Relaxed structures from a DFT study of Sn on Ge's site at the 90° Shockley partial in Ge (Fd-3m)

They can include metastable forms and reference structures, such as a clean host or a free molecule. Learned potentials proposed many of the starting structures, and made any amorphous part.

The defect in the dipole's cell (Ge575Sn), relaxed in r2SCAN:
576
Lattice="19.6782 -19.7375 0.0104 21.9969 19.7375 -0.0297 0 0 16.0607" pbc="T T T"
Ge 20.504 -16.855 0.015
Ge 22.785 -16.018 0.014
Ge 15.736 -13.564 0.013
Ge 22.695 -13.56 0.01
Ge 18.054 -12.736 0.014
Ge 24.974 -12.694 0.007
Ge 11.008 -10.295 0.016
Ge 18.021 -10.269 0.01
Ge 24.947 -10.252 0.003
Ge 20.342 -9.45 0.008
Ge 20.373 -6.988 0.008
Ge 27.267 -6.995 -0.004
Ge 15.732 -6.16 0.001
Ge 22.697 -6.164 0.004
Ge 29.574 -6.193 0.016
Ge 8.612 -6.144 0.009
Ge 36.345 -3.797 -0.007
Ge 15.833 -3.691 0.001
Ge 22.786 -3.701 0.012
Ge 3.831 -2.877 0.021
Ge 18.205 -2.88 0
Ge 25.11 -2.873 0.007
Ge 18.521 -0.427 0.008
Ge 1.128 0.415 0.032
Ge 35.526 2.821 0.005
Ge 7.672 2.916 -0.005
Ge 21.152 2.871 0
Ge 14.358 3.016 0.016
Ge 30.62 3.593 0.043
Ge 23.499 3.704 -0.001
Ge 37.828 3.708 -0.003
Ge 16.661 3.764 0.002
Ge 30.65 6.094 0.015
Ge 16.721 6.2 0.006
Ge 23.609 6.166 -0.002
Ge 32.999 6.938 -0.01
Ge 19.026 7.007 -0.002
Ge 25.95 6.978 0
Ge 12.167 9.438 -0.003
Ge 25.982 9.447 -0.003
Ge 19.047 9.455 0.001
Ge 14.46 10.254 0.024
Ge 21.35 10.283 -0.008
Ge 28.315 10.262 0.009
Ge 21.316 12.74 -0.009
Ge 28.29 12.74 -0.005
Ge 16.723 13.506 -0.014
Ge 23.62 13.566 -0.012
Ge 23.525 16.026 -0.013
Ge 18.911 16.836 -0.008
Ge 29.611 -3.744 0.057
Ge 3.495 -0.414 0.082
Ge 7.95 0.448 0.072
Ge 14.433 12.688 0.056
Ge 31.923 -2.978 0.154
Ge 13.925 0.639 0.274
Ge 32.485 -0.637 0.686
Ge 11.605 0.646 1.304
Ge 34.797 -0.63 1.725
Ge 11.043 2.998 1.841
Ge 12.198 -6.083 1.942
Ge 12.232 -3.578 1.874
Ge 24.337 0.41 1.937
Ge 8.717 7.066 1.937
Ge 17.048 -16.853 2.023
Ge 19.341 -16.014 2.025
Ge 19.235 -13.557 2.018
Ge 26.125 -13.527 1.999
Ge 14.505 -12.795 2.019
Ge 21.538 -12.731 2.015
Ge 14.501 -10.298 2.011
Ge 21.503 -10.274 2.011
Ge 28.378 -10.25 1.982
Ge 16.84 -9.464 2.02
Ge 30.692 -9.497 2.002
Ge 9.839 -9.436 2.026
Ge 23.806 -9.439 2.012
Ge 30.684 -7.077 2.007
Ge 16.874 -6.984 2.022
Ge 23.833 -6.987 2.011
Ge 9.844 -6.926 2.012
Ge 19.218 -6.17 2.017
Ge 26.143 -6.167 2.004
Ge 5.036 -3.687 2.034
Ge 19.317 -3.703 2.023
Ge 26.233 -3.713 2.005
Ge 35.227 -3.019 2.011
Ge 21.662 -2.873 2.014
Ge 7.357 -2.826 2.043
Ge 14.676 -2.819 1.985
Ge 21.964 -0.419 1.99
Ge 28.806 -0.444 1.96
Ge 17.491 0.423 2.037
Ge 39.371 0.421 1.989
Ge 4.264 2.887 2.015
Ge 17.719 2.88 2.014
Ge 24.656 2.864 1.994
Ge 34.172 3.532 2.001
Ge 20.04 3.706 2.009
Ge 27.049 3.657 1.992
Ge 6.509 3.768 1.98
Ge 13.274 3.89 2
Ge 27.126 6.137 1.998
Ge 34.16 6.054 1.993
Ge 20.146 6.163 2.005
Ge 13.303 6.294 2.015
Ge 29.49 6.926 2.039
Ge 15.61 7.033 2.014
Ge 22.465 6.997 2.003
Ge 29.507 9.43 2.015
Ge 15.613 9.461 2.026
Ge 22.499 9.458 2.003
Ge 17.906 10.279 2.009
Ge 24.82 10.284 2.001
Ge 17.867 12.723 2.008
Ge 24.795 12.75 1.999
Ge 20.154 13.555 2.001
Ge 27.116 13.582 2.002
Ge 20.062 16.006 1.997
Ge 22.338 16.848 1.995
Ge 22.019 19.31 2.004
Ge 32.971 -6.279 2.101
Ge 28.546 -2.908 2.058
Ge 15.178 -0.389 2.083
Ge 4.67 0.435 2.088
Ge 31.711 2.766 2.115
Ge 32.959 -3.855 2.161
Ge 7.084 -0.356 2.197
Ge 31.1 0.358 2.418
Ge 11.741 -0.359 3.608
Ge 35.761 0.352 3.829
Ge 11.13 -2.766 3.91
Ge 38.177 -0.438 3.937
Ge 27.661 0.388 3.936
Ge 9.887 3.852 3.861
Ge 9.873 6.276 3.921
Ge 20.514 -16.849 4.032
Ge 22.792 -16.009 4.032
Ge 15.727 -13.584 4.021
Ge 22.691 -13.558 4.023
Ge 18.048 -12.751 4.023
Ge 24.978 -12.728 4.016
Ge 11.006 -10.303 4.028
Ge 18.021 -10.284 4.021
Ge 24.94 -10.284 4.015
Ge 20.343 -9.461 4.019
Ge 27.232 -9.466 3.997
Ge 13.334 -9.429 4.009
Ge 20.375 -6.999 4.018
Ge 27.234 -7.038 4.008
Ge 13.35 -6.925 3.985
Ge 29.545 -6.308 4.012
Ge 22.694 -6.166 4.016
Ge 8.683 -6.055 4.031
Ge 15.712 -6.132 4.027
Ge 29.572 -3.902 4.024
Ge 36.338 -3.772 4.044
Ge 15.781 -3.65 4.034
Ge 22.796 -3.708 4.012
Ge 8.671 -3.533 4.023
Ge 3.805 -2.886 4.032
Ge 18.172 -2.863 4.029
Ge 25.118 -2.884 4.006
Ge 3.477 -0.423 4.037
Ge 25.347 -0.425 3.983
Ge 1.151 0.426 4.012
Ge 20.87 0.418 4.032
Ge 28.161 2.82 4.035
Ge 35.488 2.824 3.981
Ge 14.297 2.899 3.981
Ge 21.163 2.873 4.013
Ge 7.621 3.016 4.014
Ge 16.607 3.71 4.018
Ge 23.511 3.703 4.001
Ge 37.81 3.685 3.99
Ge 16.7 6.164 4.02
Ge 23.62 6.171 4.005
Ge 32.998 6.925 4.011
Ge 19.01 6.983 4.012
Ge 25.963 6.991 4
Ge 12.161 7.069 4.015
Ge 19.039 9.434 4.011
Ge 12.154 9.489 4.021
Ge 26 9.468 4.003
Ge 14.467 10.245 4.041
Ge 21.341 10.271 4.012
Ge 28.34 10.298 4.013
Ge 21.308 12.728 4.009
Ge 28.338 12.794 4.005
Ge 16.72 13.523 4.025
Ge 23.61 13.555 4.006
Ge 23.511 16.012 4
Ge 18.905 16.848 3.999
Ge 18.497 -0.41 4.085
Ge 14.036 0.44 4.063
Ge 30.607 3.578 4.149
Ge 30.643 6.083 4.081
Ge 14.449 12.667 4.075
Ge 31.801 -3.003 4.183
Ge 8.05 0.627 4.3
Ge 31.237 -0.65 4.72
Ge 10.36 0.638 5.341
Ge 28.914 -0.64 5.745
Ge 39.351 0.411 5.942
Ge 10.922 2.979 5.869
Ge 17.018 -16.863 6.033
Ge 19.321 -16.028 6.037
Ge 19.224 -13.568 6.035
Ge 26.123 -13.511 6.038
Ge 14.552 -12.742 6.028
Ge 21.528 -12.743 6.032
Ge 14.526 -10.263 6.014
Ge 21.492 -10.285 6.03
Ge 28.385 -10.26 6
Ge 23.796 -9.458 6.022
Ge 30.685 -9.464 6.036
Ge 9.837 -9.443 6.037
Ge 16.859 -9.448 6.025
Ge 16.889 -6.979 6.022
Ge 23.815 -7.01 6.024
Ge 30.679 -7.041 6.046
Ge 9.844 -6.937 6.034
Ge 19.23 -6.168 6.024
Ge 26.12 -6.204 6.016
Ge 12.192 -6.092 6.01
Ge 26.178 -3.767 6.017
Ge 5.018 -3.709 6.029
Ge 19.332 -3.706 6.02
Ge 12.219 -3.589 5.985
Ge 28.482 -3.021 5.989
Ge 21.675 -2.873 6.015
Ge 35.174 -2.921 6.028
Ge 7.319 -2.823 6.02
Ge 34.894 -0.452 5.953
Ge 21.98 -0.421 6.031
Ge 24.314 0.427 6.01
Ge 4.27 2.9 6.029
Ge 17.706 2.873 6.028
Ge 24.632 2.88 6.019
Ge 13.234 3.734 5.995
Ge 20.037 3.698 6.019
Ge 27.001 3.702 6.013
Ge 34.314 3.665 6.026
Ge 6.52 3.792 6.043
Ge 34.23 6.142 6.014
Ge 13.271 6.178 6.001
Ge 20.143 6.16 6.02
Ge 27.107 6.168 6.017
Ge 8.733 7.045 5.955
Ge 15.575 6.988 6.027
Ge 22.467 6.986 6.015
Ge 15.596 9.429 6.044
Ge 22.499 9.448 6.016
Ge 29.497 9.455 6.029
Ge 17.897 10.246 6.018
Ge 24.82 10.269 6.015
Ge 17.871 12.688 6.015
Ge 24.79 12.735 6.011
Ge 20.15 13.556 6.013
Ge 27.108 13.562 6.012
Ge 20.068 16.014 6.006
Ge 22.347 16.853 6.006
Ge 22.039 19.319 5.982
Ge 32.978 -6.266 6.089
Ge 32.956 -3.843 6.143
Ge 14.631 -2.817 6.069
Ge 6.804 -0.385 6.129
Ge 4.501 0.433 6.069
Ge 17.32 0.428 6.096
Ge 31.99 2.801 6.137
Ge 29.463 6.968 6.052
Ge 14.894 -0.35 6.204
Ge 32.614 0.388 6.434
Ge 10.229 -0.391 7.62
Ge 27.935 0.373 7.831
Ge 10.851 -2.803 7.917
Ge 36.04 0.382 7.926
Ge 9.889 3.838 7.911
Ge 20.504 -16.855 8.046
Ge 22.785 -16.018 8.044
Ge 15.735 -13.565 8.043
Ge 22.695 -13.56 8.04
Ge 18.053 -12.737 8.044
Ge 24.974 -12.694 8.037
Ge 11.008 -10.295 8.046
Ge 18.02 -10.27 8.039
Ge 24.947 -10.252 8.033
Ge 13.345 -9.454 8.024
Ge 20.342 -9.451 8.037
Ge 27.249 -9.436 8.008
Ge 13.377 -6.966 8.001
Ge 20.373 -6.989 8.037
Ge 27.267 -6.995 8.022
Ge 15.732 -6.16 8.033
Ge 22.696 -6.164 8.032
Ge 29.573 -6.191 8.048
Ge 8.612 -6.144 8.04
Ge 36.343 -3.798 8
Ge 8.529 -3.668 8.029
Ge 15.833 -3.691 8.033
Ge 22.785 -3.702 8.024
Ge 29.609 -3.742 8.023
Ge 18.205 -2.88 8.032
Ge 25.108 -2.874 8.009
Ge 18.521 -0.427 8.039
Ge 25.514 -0.429 7.953
Ge 38.344 -0.435 7.986
Ge 20.855 0.418 8.019
Ge 28.203 2.833 7.974
Ge 35.525 2.82 8.034
Ge 7.673 2.916 8.025
Ge 21.152 2.871 8.031
Ge 14.359 3.016 8.046
Ge 23.499 3.704 8.029
Ge 37.827 3.707 8.026
Ge 16.661 3.764 8.033
Ge 30.65 6.093 8.043
Ge 16.721 6.2 8.036
Ge 23.609 6.166 8.029
Ge 9.866 6.259 7.964
Ge 32.999 6.937 8.019
Ge 12.169 7.021 8.002
Ge 19.026 7.007 8.028
Ge 25.95 6.978 8.031
Ge 12.167 9.437 8.004
Ge 25.982 9.447 8.028
Ge 19.047 9.454 8.031
Ge 21.351 10.282 8.023
Ge 28.315 10.262 8.04
Ge 21.316 12.739 8.021
Ge 28.29 12.74 8.026
Ge 16.723 13.505 8.013
Ge 23.62 13.566 8.019
Ge 23.525 16.026 8.018
Ge 18.909 16.835 8.01
Ge 3.831 -2.877 8.051
Ge 3.494 -0.413 8.112
Ge 1.128 0.415 8.062
Ge 7.95 0.448 8.102
Ge 30.62 3.592 8.066
Ge 14.46 10.253 8.051
Ge 14.433 12.688 8.087
Ge 31.921 -2.981 8.184
Ge 13.925 0.639 8.305
Ge 32.484 -0.64 8.714
Ge 11.605 0.647 9.334
Ge 34.796 -0.634 9.755
Ge 12.233 -3.578 9.905
Ge 11.043 2.999 9.871
Ge 19.234 -13.558 10.048
Ge 26.123 -13.53 10.028
Ge 14.505 -12.795 10.049
Ge 21.536 -12.732 10.045
Ge 14.502 -10.298 10.041
Ge 21.502 -10.274 10.041
Ge 28.377 -10.254 10.011
Ge 16.841 -9.464 10.05
Ge 30.701 -9.524 10.016
Ge 23.805 -9.44 10.042
Ge 30.696 -7.113 10.018
Ge 23.835 -6.986 10.04
Ge 9.844 -6.926 10.043
Ge 19.22 -6.17 10.047
Ge 26.146 -6.166 10.03
Ge 12.198 -6.083 9.973
Ge 26.207 -3.707 10.013
Ge 35.25 -3.021 10.024
Ge 21.674 -2.875 10.039
Ge 14.678 -2.818 10.018
Ge 28.49 -2.849 9.964
Ge 21.967 -0.42 10.02
Ge 28.792 -0.407 9.966
Ge 24.34 0.409 9.966
Ge 39.368 0.419 10.018
Ge 4.263 2.885 10.045
Ge 17.719 2.88 10.045
Ge 24.658 2.862 10.023
Ge 34.172 3.532 10.03
Ge 27.053 3.649 10.018
Ge 20.041 3.706 10.04
Ge 6.508 3.766 10.01
Ge 13.273 3.894 10.027
Ge 27.128 6.131 10.027
Ge 34.16 6.054 10.023
Ge 20.146 6.163 10.037
Ge 13.3 6.298 10.04
Ge 15.609 7.033 10.044
Ge 22.465 6.996 10.035
Ge 8.715 7.063 9.966
Ge 29.507 9.427 10.045
Ge 22.499 9.458 10.034
Ge 17.904 10.28 10.038
Ge 24.82 10.282 10.033
Ge 17.866 12.724 10.037
Ge 24.795 12.749 10.031
Ge 20.153 13.555 10.03
Ge 27.116 13.581 10.033
Ge 20.055 16.006 10.022
Ge 22.333 16.847 10.023
Ge 22.017 19.308 10.032
Ge 17.046 -16.854 10.053
Ge 19.339 -16.015 10.055
Ge 9.839 -9.436 10.056
Ge 16.875 -6.984 10.052
Ge 32.971 -6.28 10.136
Ge 5.034 -3.688 10.065
Ge 19.326 -3.703 10.051
Ge 7.356 -2.827 10.074
Ge 15.178 -0.387 10.115
Ge 4.669 0.434 10.119
Ge 17.492 0.423 10.069
Ge 31.709 2.768 10.141
Ge 29.491 6.923 10.068
Ge 15.612 9.461 10.055
Ge 32.989 -3.853 10.177
Ge 7.084 -0.356 10.227
Ge 31.096 0.362 10.44
Ge 11.741 -0.358 11.638
Ge 11.13 -2.766 11.94
Ge 35.76 0.35 11.86
Ge 9.887 3.852 11.892
Ge 24.97 -12.742 12.047
Ge 24.925 -10.303 12.045
Ge 20.344 -9.461 12.049
Ge 27.213 -9.493 12.027
Ge 13.335 -9.429 12.039
Ge 27.21 -7.072 12.039
Ge 20.377 -6.998 12.049
Ge 13.351 -6.924 12.016
Ge 29.544 -6.46 12.041
Ge 22.698 -6.166 12.046
Sn 29.573 -3.916 12.044
Ge 22.802 -3.708 12.042
Ge 25.125 -2.88 12.037
Ge 25.35 -0.423 12.015
Ge 38.175 -0.44 11.967
Ge 1.148 0.422 12.042
Ge 27.665 0.385 11.971
Ge 35.486 2.822 12.011
Ge 14.294 2.905 12.011
Ge 21.166 2.871 12.044
Ge 7.621 3.015 12.045
Ge 16.606 3.711 12.048
Ge 23.515 3.7 12.032
Ge 37.808 3.684 12.02
Ge 16.698 6.164 12.05
Ge 23.622 6.168 12.036
Ge 9.873 6.275 11.951
Ge 32.999 6.925 12.042
Ge 19.008 6.984 12.042
Ge 25.966 6.983 12.031
Ge 12.161 7.066 12.045
Ge 19.036 9.435 12.041
Ge 26.001 9.462 12.034
Ge 21.339 10.271 12.042
Ge 28.34 10.296 12.043
Ge 21.306 12.728 12.039
Ge 28.338 12.793 12.035
Ge 23.608 13.554 12.036
Ge 23.504 16.011 12.03
Ge 18.905 16.846 12.03
Ge 20.51 -16.854 12.062
Ge 22.788 -16.015 12.062
Ge 15.727 -13.584 12.051
Ge 22.684 -13.567 12.054
Ge 18.048 -12.751 12.054
Ge 11.007 -10.303 12.058
Ge 18.022 -10.284 12.051
Ge 8.683 -6.056 12.061
Ge 15.714 -6.131 12.057
Ge 36.338 -3.771 12.075
Ge 15.788 -3.649 12.064
Ge 8.67 -3.534 12.054
Ge 3.801 -2.888 12.062
Ge 18.181 -2.864 12.059
Ge 3.475 -0.424 12.067
Ge 18.501 -0.41 12.116
Ge 14.035 0.444 12.093
Ge 20.874 0.416 12.063
Ge 28.164 2.817 12.067
Ge 30.644 6.082 12.111
Ge 12.154 9.484 12.051
Ge 14.466 10.242 12.071
Ge 14.452 12.665 12.107
Ge 16.721 13.524 12.055
Ge 31.93 -2.94 12.215
Ge 30.609 3.577 12.18
Ge 8.05 0.626 12.331
Ge 31.254 -0.627 12.753
Ge 10.359 0.638 13.372
Ge 28.921 -0.622 13.794
Ge 10.921 2.98 13.9
Ge 14.528 -10.262 14.044
Ge 28.384 -10.264 14.031
Ge 26.124 -6.202 14.049
Ge 12.192 -6.091 14.04
Ge 12.22 -3.588 14.015
Ge 7.318 -2.823 14.05
Ge 34.897 -0.453 13.987
Ge 24.319 0.425 14.045
Ge 39.35 0.409 13.973
Ge 13.233 3.738 14.028
Ge 20.037 3.698 14.048
Ge 34.232 6.145 14.045
Ge 13.268 6.183 14.037
Ge 20.143 6.16 14.049
Ge 8.731 7.042 13.987
Ge 22.467 6.985 14.045
Ge 22.498 9.447 14.046
Ge 24.82 10.267 14.043
Ge 17.87 12.69 14.047
Ge 24.789 12.734 14.04
Ge 20.149 13.556 14.045
Ge 27.107 13.561 14.041
Ge 20.062 16.014 14.041
Ge 22.342 16.852 14.039
Ge 22.038 19.318 14.013
Ge 17.016 -16.864 14.064
Ge 19.319 -16.029 14.067
Ge 19.223 -13.569 14.065
Ge 26.122 -13.514 14.069
Ge 14.554 -12.74 14.059
Ge 21.527 -12.744 14.063
Ge 21.491 -10.286 14.061
Ge 23.794 -9.459 14.053
Ge 30.693 -9.49 14.082
Ge 9.838 -9.443 14.067
Ge 16.861 -9.447 14.056
Ge 30.69 -7.076 14.093
Ge 16.891 -6.978 14.052
Ge 23.817 -7.009 14.055
Ge 9.844 -6.938 14.064
Ge 32.979 -6.265 14.116
Ge 19.233 -6.167 14.054
Ge 26.155 -3.761 14.068
Ge 5.016 -3.71 14.058
Ge 19.34 -3.706 14.053
Ge 28.434 -2.972 14.14
Ge 21.687 -2.874 14.052
Ge 35.198 -2.921 14.077
Ge 14.632 -2.816 14.097
Ge 21.985 -0.421 14.064
Ge 4.5 0.431 14.099
Ge 17.321 0.429 14.125
Ge 4.269 2.898 14.059
Ge 17.706 2.873 14.058
Ge 24.635 2.878 14.052
Ge 27.008 3.691 14.052
Ge 34.317 3.669 14.057
Ge 6.519 3.789 14.073
Ge 27.109 6.16 14.051
Ge 15.574 6.988 14.059
Ge 29.464 6.965 14.083
Ge 15.594 9.428 14.076
Ge 29.497 9.453 14.06
Ge 17.895 10.247 14.05
Ge 32.985 -3.84 14.189
Ge 6.803 -0.386 14.159
Ge 14.895 -0.348 14.233
Ge 31.993 2.812 14.174
Ge 32.622 0.405 14.474
Ge 10.228 -0.391 15.65
Ge 10.851 -2.804 15.946
Ge 27.945 0.365 15.887
Ge 9.889 3.838 15.942
Ge 27.249 -9.435 16.038
Ge 13.377 -6.966 16.031
Ge 25.519 -0.429 15.99
Ge 38.347 -0.435 16.019
Ge 20.855 0.418 16.049
Ge 36.044 0.383 15.958
Ge 28.206 2.828 16.024
Ge 9.866 6.259 15.996
Ge 12.168 7.021 16.045
Ge 13.345 -9.454 16.055
Ge 8.528 -3.668 16.058
